Relaxed surfaces of Y2MoO6 (C2/c)

Miller indices refer to the conventional cell with roughly a = 16.4 Å, b = 11.0 Å, c = 5.4 Å, beta = 108.5°. A slab's termination, or an adsorbate's site, needn't be the most stable one. Unless it was free, the lattice is the bulk crystal's, which may come from another functional.

A (110) slab (8 Mo, 48 O and 16 Y atoms), relaxed in r2SCAN:
72
Lattice="5.3528 0 0 2.588 9.5303 0 0 0 36.5927" pbc="T T F"
O 3.539 9.479 7.717
O 2.801 1.647 8.883
Mo 1.775 0.2 9.165
O 5.232 8.203 9.502
O 5.733 4.145 10.314
O 0.358 0.447 10.39
Y 4.207 2.235 10.533
Y 6.611 8.24 11.308
O 3.086 0.652 11.354
O 2.024 5.975 11.741
Mo 6.529 4.346 11.849
O 2.691 3.334 11.96
O 5.511 2.516 12.373
Y 1.423 0.693 12.8
O 2.654 8.5 12.923
O 5.287 4.914 13.092
O 5.306 8.117 13.087
Y 3.748 6.639 13.442
Y 4.26 2.906 14.191
O 2.774 1.323 14.437
O 2.673 4.732 14.38
O 5.429 1.073 14.784
Y 6.633 8.88 14.767
O 2.627 7.085 15.306
O 5.393 6.372 15.401
Mo 1.458 5.28 15.638
O 5.984 3.689 15.693
Y 1.534 1.41 16.332
O 5.174 8.945 16.534
O 3.321 3.037 16.65
Y 3.929 7.218 17.1
O 2.101 5.493 17.291
O 7.762 9.102 17.25
O 4.777 5.12 17.889
O 5.38 2.153 18.086
Mo 4.141 3.476 18.175
Mo 6.388 9.199 18.418
O 2.56 0.992 18.506
O 5.752 7.554 18.704
O 2.767 3.573 19.343
O 3.075 7.182 19.302
Y 6.6 5.456 19.492
O 4.62 0.108 19.943
O 5.355 3.73 20.059
Y 1.054 1.735 20.261
O 4.545 8.985 20.9
Mo 3.718 7.395 20.955
O 5.136 6.303 21.192
O 2.549 5.589 21.287
O 2.512 2.072 21.809
Y 3.896 3.794 21.826
O 5.167 1.821 22.156
O 2.503 7.942 22.213
Y 3.681 0.239 22.401
Y 6.781 6.036 23.151
O 5.223 4.557 23.506
O 5.242 7.76 23.501
O 2.522 4.174 23.669
Y 1.165 2.451 23.793
O 2.43 0.628 24.219
O 7.837 9.34 24.633
Mo 4 8.329 24.744
O 3.152 6.699 24.852
O 4.855 2.492 25.238
Y 3.918 4.434 25.285
Y 3.734 0.909 26.059
O 2.23 2.697 26.203
O 4.796 8.53 26.278
O 5.297 4.472 27.091
Mo 0.813 2.944 27.428
O 5.14 1.497 27.71
O 1.637 3.195 28.875

A (42-1) slab (16 Mo, 96 O and 32 Y atoms), relaxed in r2SCAN:
144
Lattice="9.9232 0 0 -3.1502 15.0468 0 0 0 28.2332" pbc="T T F"
O 6.848 1.946 7.657
O 2.239 6.948 8.05
O 4.802 4.996 8.433
O -1.319 13.802 8.521
O 7.6 4.729 8.653
O 5.575 11.393 8.733
O 0.004 9.977 8.754
O 8.371 0.025 8.974
O 1.111 2.516 8.951
O 6.616 7.387 8.953
O 2.793 9.612 9.123
O 2.195 12.195 9.117
Mo 6.958 1.396 9.247
Mo 6.197 5.611 9.253
Y -2.151 11.931 9.313
O 2.78 14.876 9.43
Y 0.604 0.359 9.502
Y 3.225 2.873 9.532
Y 0.669 14.001 9.478
Y -0.289 3.976 9.612
Mo 1.449 10.619 9.627
Mo 2.397 6.77 9.727
Y -1.226 8.213 9.69
Y 5.166 9.509 9.675
Y 4.486 13.096 9.666
O 2.052 4.99 9.905
O 5.562 2.424 10.051
O 4.074 7.385 10.124
O 7.393 9.818 10.136
O 2.859 0.766 10.172
O 8.337 2.317 10.194
O 0.913 7.686 10.299
O -0.095 12.161 10.388
O 6.59 13.223 10.497
O 8.513 6.11 10.711
O 5.841 5.288 10.99
O 4.104 11.034 11.145
O 1.346 10.239 11.396
O 3.254 3.036 11.604
O 0.385 0.558 11.708
O -0.005 4.088 11.738
O 1.434 14.131 11.827
O -1.108 8.585 11.94
O 5.808 8.936 11.869
O 4.181 13.813 11.937
O 2.53 6.627 12.127
O 6.945 1.33 12.34
Y 5.429 3.194 12.292
O -1.998 11.34 12.282
Y 2.577 0.945 12.429
Mo 7.418 9.634 12.373
Mo 8.434 5.637 12.453
Y 4.69 6.844 12.523
Y 0.262 12.125 12.535
Y 9.15 2.161 12.648
Y 6.695 13.559 12.619
Y 2.003 4.507 12.719
Y 1.201 8.246 12.67
Mo 2.892 14.834 12.67
O 7.633 4.053 12.82
Mo 3.889 10.837 12.925
O 3.405 9.11 13.068
O -1.046 13.847 13.11
O 7.156 6.666 13.152
O 4.654 1.298 13.325
O 4.294 4.791 13.323
O -0.029 6.263 13.291
O 5.517 11.548 13.323
O 2.503 11.889 13.302
O 1.296 2.361 13.555
O 0.05 10.157 13.842
O 8.819 0.105 14.109
O 7.193 9.385 14.124
O 2.889 14.38 14.391
O 4.792 7.129 14.678
O 6.118 3.227 14.942
O 1.794 4.699 14.91
O 1.435 8.192 14.908
O 0.436 12.648 14.931
O -2.579 12.989 14.91
O 8.856 2.824 15.082
O 3.984 10.69 15.123
O 2.684 0.38 15.166
Mo -0.95 13.7 15.308
O 8.379 5.437 15.413
Y 4.085 4.983 15.515
Y 4.888 1.244 15.563
Y 6.862 7.329 15.585
Mo 0.047 9.703 15.563
Y 6.167 10.978 15.614
Y 1.399 2.646 15.71
Y 2.677 12.412 15.698
Mo 7.579 3.853 15.781
Y 3.512 8.545 15.805
Y 0.66 6.296 15.941
O -0.856 8.16 15.893
Mo 5.444 14.903 15.86
O 4.937 13.197 15.951
O 3.559 2.863 16.107
O 7.196 0.905 16.293
O -1.242 10.724 16.296
O 0.281 0.554 16.365
O 1.505 10.406 16.406
O 6.094 5.402 16.495
O 5.704 8.932 16.525
O 2.835 6.454 16.629
O 1.593 14.298 16.837
O -1.165 13.503 17.088
O 0.248 4.202 17.243
O 7.499 3.38 17.522
O 6.272 11.313 17.736
O 3.034 12.376 17.845
O 5.176 1.804 17.934
O 7.675 7.173 18.039
O 2.015 2.105 18.109
O 3.23 8.724 18.062
O 5.469 14.719 18.097
O 0.527 7.066 18.182
O 4.037 4.5 18.328
Y 7.314 1.277 18.543
Mo 3.692 2.72 18.506
Y 6.377 5.514 18.622
Y -1.547 11.441 18.568
Mo 1.49 13.918 18.606
Y -2.227 15.028 18.558
Y 2.863 6.617 18.702
Y 5.484 9.131 18.732
O 0.159 9.661 18.803
Y 2.27 10.536 18.755
Y 5.089 12.606 18.921
Mo -0.108 3.879 18.98
Mo -0.87 8.094 18.987
O 0.743 12.342 19.117
O 0.146 14.925 19.11
O 9.396 2.103 19.28
O 4.978 6.974 19.282
O 7.641 9.465 19.259
O -2.636 13.144 19.5
O 2.935 14.559 19.479
O 8.412 4.761 19.581
O 4.257 10.735 19.712
O 1.287 4.494 19.8
O 3.849 2.542 20.183
O -0.76 7.544 20.576

A (221) slab (16 Mo, 96 O and 32 Y atoms), relaxed in r2SCAN:
144
Lattice="9.8754 0 0 3.3572 15.002 0 0 0 28.3384" pbc="T T F"
O 8.725 13.859 7.695
O 9.563 3.987 7.811
O 1.624 6.443 8.536
O 7.041 4.224 8.722
O 6.897 1.509 8.763
O 0.627 1.669 8.807
O 5.851 10.76 8.92
O 3.002 13.392 8.922
O 6.46 14.363 8.913
O 4.425 3.057 8.985
O 11.825 9.311 8.951
O 9.21 8.078 9.055
Mo 9.951 3.58 9.399
Mo 8.415 13.992 9.359
Y 8.829 0.384 9.499
Y 2.682 1.425 9.512
Mo 6.164 2.923 9.504
Mo 10.963 7.812 9.474
Y 5.06 12.726 9.502
O 1.879 3.731 9.725
Y 3.469 5.278 9.746
Y 7.737 10.008 9.661
Y 11.512 11.899 9.717
Y 7.36 6.274 9.829
Y 4.385 9.256 9.768
O 10.236 13.805 9.854
O 6.436 8.286 10.01
O 7.888 12.405 10.143
O 4.801 0.599 10.331
O 9.317 5.104 10.32
O 3.295 7.372 10.286
O 5.485 5.271 10.441
O 3.498 11.17 10.361
O 8.818 2.507 10.474
O 9.949 10.33 10.693
O 4.55 14.956 10.848
O 6.259 2.753 11.332
O 10.761 7.426 11.253
O 2.873 2.072 11.74
O 5.41 12.607 11.708
O 8.573 0.057 11.783
O 7.68 10.191 11.826
O 7.464 6.568 11.948
O 3.15 5.007 11.994
O 4.478 9.254 11.985
O 11.563 12.433 11.967
O 9.116 13.875 12.4
O 10.62 3.748 12.492
Y 3.008 7.574 12.515
Mo 9.862 9.911 12.48
Y 3.78 11.254 12.541
Y 7.399 12.279 12.535
Y 4.988 1.198 12.563
Y 9.406 5.847 12.617
Y 6.476 8.434 12.568
Mo 4.83 14.604 12.576
Y 5.842 4.94 12.694
O 11.616 9.676 12.739
Mo 10.867 13.925 12.724
Y 8.623 2.294 12.765
Mo 2.502 3.493 12.763
O 6.577 14.63 12.914
O 9.147 8.453 13.233
O 7.896 4.268 13.253
O 4.916 6.896 13.295
O 0.792 1.034 13.404
O 4.493 3.225 13.427
O 6.978 0.892 13.517
O 9.432 11.328 13.482
O 3.883 13.388 13.549
O 1.58 6.165 13.792
O 5.935 10.835 13.893
O 11.15 13.502 14.445
O 2.273 3.17 14.546
O 6.75 8.443 14.822
O 3.327 10.949 14.789
O 9.235 6.11 14.911
O 3.061 8.301 14.934
O 7.654 13.009 14.856
O 8.812 2.439 15.043
O 4.582 0.882 15.106
O 5.832 5.067 15.086
O 10.508 9.707 15.424
Y 7.886 4.395 15.645
Mo 1.351 5.842 15.575
Y 5.105 7.041 15.574
Mo 6.218 10.412 15.615
O 5.47 14.662 15.599
Y 4.323 3.488 15.721
Y 7.253 0.901 15.77
Y 0.845 1.761 15.824
O 3.109 5.588 15.846
Y 8.74 8.137 15.775
Mo 2.38 9.733 15.763
Y 9.686 12.058 15.803
Y 3.43 13.083 15.797
O 7.969 10.463 15.938
Mo 7.223 14.426 15.858
O 10.578 4.328 16.345
O 9.25 0.081 16.353
O 6.264 2.767 16.39
O 5.523 11.904 16.371
O 9.406 14.146 16.512
O 10.855 7.263 16.599
O 5.156 9.278 16.555
O 11.676 11.73 16.63
O 7.469 6.582 17.006
O 2.968 1.909 17.085
O 2.66 9.381 17.49
O 7.137 14.007 17.645
O 8.243 4.064 17.898
O 4.91 6.828 17.864
O 4.411 4.231 18.018
O 8.927 8.736 18.007
O 3.713 13.167 17.978
O 0.558 1.963 18.052
O 9.197 11.932 18.195
O 7.292 1.049 18.328
Y 6.368 3.061 18.51
O 6.849 10.532 18.484
Y 9.343 0.079 18.57
Y 10.26 4.057 18.592
O 1.974 5.604 18.613
Y 5.573 12.438 18.622
Y 9.349 14.329 18.677
Mo 7.564 6.412 18.834
Y 11.046 7.91 18.827
Y 4.899 8.951 18.839
Y 12.026 11.611 18.836
Mo 2.765 1.523 18.865
Mo 3.778 5.755 18.94
Mo 8.67 10.345 18.979
O 4.519 1.257 19.283
O 1.903 0.024 19.387
O 9.304 6.278 19.353
O 10.625 9.974 19.425
O 4.208 10.945 19.417
O 11.234 13.577 19.418
O 3.226 7.666 19.531
O 6.688 5.111 19.617
O 6.831 7.826 19.575
O 2.229 2.892 19.802
O 4.165 5.348 20.527
O 8.36 10.478 20.643

A (241) slab (20 Mo, 120 O and 40 Y atoms), relaxed in r2SCAN:
180
Lattice="9.9232 0 0 2.1756 20.8275 0 0 0 29.6278" pbc="T T F"
O 10.102 12.028 7.63
O 8.03 18.293 7.59
O 9.06 14.583 7.743
O 6.868 20.761 7.725
Mo 10.114 13.401 8.613
Mo 7.849 19.728 8.634
O 1.919 13.878 8.734
Y 8.619 16.468 8.849
O 9.39 20.778 8.868
O 6.035 13.179 9.916
O 9.225 18.295 9.942
Y 7.546 2.042 9.959
O 10.132 15.516 9.999
O 4.646 15.562 10.028
Y 2.365 15.713 9.997
O 3.269 20.474 10.002
O 9.402 3.221 10.068
O 6.745 19.29 10.063
Y 11.087 19.558 10.096
O 7.44 9.534 10.219
O 9.406 12.753 10.219
O 8.618 6.917 10.282
O 5.371 1.692 10.351
O 2.611 8.122 10.505
O 7.293 15.873 10.472
O 2.55 17.825 10.484
Mo 5.968 14.67 10.839
Y 0.964 1.615 10.885
O 10.187 9.164 10.898
Y 4.523 18.973 10.861
O 8.737 0.739 10.962
Y 9.879 5.157 11.021
O 2.054 5.564 10.976
Y 7.525 11.754 10.995
O 3.047 2.431 11.074
Mo 8.567 8.506 11.099
Mo 4.482 1.225 11.829
Y 8.296 18.49 11.932
Mo 2.192 7.476 12
O 7.512 13.746 12.031
Y 9.569 14.705 12.041
O 3.113 0.003 12.068
Y 3.346 4.347 12.143
O 2.015 15.436 12.08
O 4.739 9.13 12.18
O 10.462 19.267 12.223
O 7.241 2.633 12.253
O 5.821 0.038 12.358
O 5.694 4.953 12.387
O 8.684 10.618 12.359
Y 10.861 10.905 12.357
O 5.1 14.47 12.437
O 6.004 17.703 12.351
O 10.396 6.837 12.513
O 3.303 11.556 12.468
O 1.084 3.601 12.613
O 7.843 7.993 12.729
O 3.64 6.643 12.762
O 8.6 4.765 12.918
O 6.05 11.501 12.92
O 10.841 13.05 12.854
O 9.4 16.826 12.855
Y 11.671 17.519 12.906
O 3.725 18.668 12.948
O 0.554 1.045 12.998
Y 8.27 0.446 13.083
O 2.003 8.953 13.096
O 4.568 2.455 13.151
Mo 4.585 10.506 13.226
Y 3.002 13.801 13.181
Mo 6.967 4.076 13.295
Y 5.739 7.3 13.378
Mo 5.194 17.292 13.928
Y 6.718 13.783 14.143
O 3.738 16.243 14.126
Y 4.047 20.515 14.125
Mo 0.638 2.898 14.212
O 8.866 14.602 14.335
O 6.045 9.183 14.431
Y 8.119 10.117 14.448
O 7.91 18.74 14.423
O 3.149 4.497 14.471
O 7.031 5.901 14.537
Y 9.263 6.51 14.516
O 10.402 10.897 14.5
O 6.484 16.203 14.484
O 8.934 2.185 14.588
O 4.094 0.235 14.735
O 4.548 12.901 14.775
O 11.747 19.788 14.766
O 2.039 2.046 14.893
O 6.485 3.321 14.862
O 3.761 10.208 14.852
O 7.123 0.097 15.04
O 1.825 6.906 15.144
O 7.83 12.212 15.128
Y 8.969 16.599 15.112
O 11.201 17.208 15.091
O 10.322 4.369 15.205
Y 10.113 12.992 15.18
O 2.264 13.926 15.197
O 5.159 18.612 15.157
O 9.366 8.507 15.293
Mo 7.671 20.211 15.416
Y 4.261 2.594 15.502
O 4.571 6.866 15.502
Y 1.591 9.326 15.484
Mo 3.115 5.817 15.7
Y 2.57 15.809 16.25
Mo 11.265 19.033 16.332
Y 5.307 9.308 16.447
Mo 3.724 12.603 16.402
Y 7.786 1.836 16.545
O 6.305 14.156 16.531
O 3.741 20.654 16.477
O 5.579 1.236 16.629
O 4.584 4.441 16.679
Y 6.561 5.59 16.722
O 2.258 11.608 16.708
O 9.632 18.344 16.71
O 8.832 6.283 16.773
O 7.391 10.059 16.773
O 10.389 15.116 16.899
O 4.669 16.466 16.866
O 7.225 19.508 17.015
O 7.836 16.272 17.115
O 3.209 8.639 17.191
O 5.006 11.553 17.159
O 2.614 18.156 17.241
O 0.312 2.243 17.269
O 2.304 5.406 17.276
Y 7.371 12.204 17.27
O 9.548 12.491 17.269
O 7.77 3.841 17.405
O 3.569 13.979 17.448
O 10.99 20.476 17.375
O 6.293 7.673 17.548
Y 4.963 18.762 17.484
O 3.02 2.278 17.56
Y 8.663 8.404 17.587
O 10.72 9.363 17.597
Mo 6.117 15.633 17.628
Y 9.936 4.618 17.696
Mo 1.651 1.056 17.799
Mo 9.665 14.603 18.529
Y 10.707 11.355 18.633
Y 8.353 17.952 18.607
O 5.261 20.678 18.553
Y 5.169 0.666 18.742
O 7.319 1.542 18.666
O 8.045 13.945 18.73
O 6.255 17.544 18.651
Y 3.786 4.136 18.767
Mo 2.34 8.439 18.789
O 5.759 5.284 19.144
O 5.698 14.987 19.123
O 1.015 7.236 19.156
O 0.762 0.589 19.277
O 9.614 16.192 19.346
O 8.826 10.356 19.409
O 10.791 13.575 19.409
Y 7.145 3.551 19.532
O 5.039 2.635 19.626
O 1.563 3.819 19.565
Y 5.944 7.396 19.63
O 3.663 7.547 19.6
O 8.099 7.593 19.629
O 8.83 19.888 19.56
Y 8.511 0.239 19.669
O 9.007 4.814 19.686
O 2.273 9.93 19.711
O 8.842 2.331 20.76
Y 9.613 6.641 20.778
O 6.39 9.231 20.894
Mo 0.46 3.381 20.993
Mo 8.118 9.708 21.015
O 1.441 2.348 21.903
O 9.172 8.526 21.885
O 10.202 4.816 22.038
O 8.13 11.08 21.998
